Relaxed crystal structures

YFe5Al7 (Imm2), relaxed in r2SCAN:
{"group": "Imm2", "cell": {"a": 4.982, "b": 8.695, "c": 8.697}, "sites": [["Y", "2a", 0, 0, 0], ["Fe", "2b", 0, 0.5, 0.2679], ["Fe", "8e", 0.2501, 0.2498, 0.7556], ["Al", "2a", 0, 0, 0.3452], ["Al", "2a", 0, 0, 0.6647], ["Al", "2b", 0, 0.5, 0.7311], ["Al", "4d", 0, 0.2885, 0.5005], ["Al", "4d", 0, 0.3438, 0.0108]]}

NbFeAl (Cmcm), relaxed in r2SCAN:
{"group": "Cmcm", "cell": {"a": 4.902, "b": 8.651, "c": 8.217}, "sites": [["Nb", "8f", 0, 0.3334, 0.062], ["Al", "4a", 0, 0, 0], ["Al", "4c", 0, 0.8217, 0.25], ["Fe", "8g", 0.2453, 0.579, 0.25]]}

NbFeAl (Cmcm), relaxed in BEEF-vdW:
{"group": "Cmcm", "cell": {"a": 4.924, "b": 8.648, "c": 8.187}, "sites": [["Nb", "8f", 0, 0.3344, 0.0618], ["Al", "4a", 0, 0, 0], ["Al", "4c", 0, 0.8213, 0.25], ["Fe", "8g", 0.2462, 0.5792, 0.25]]}
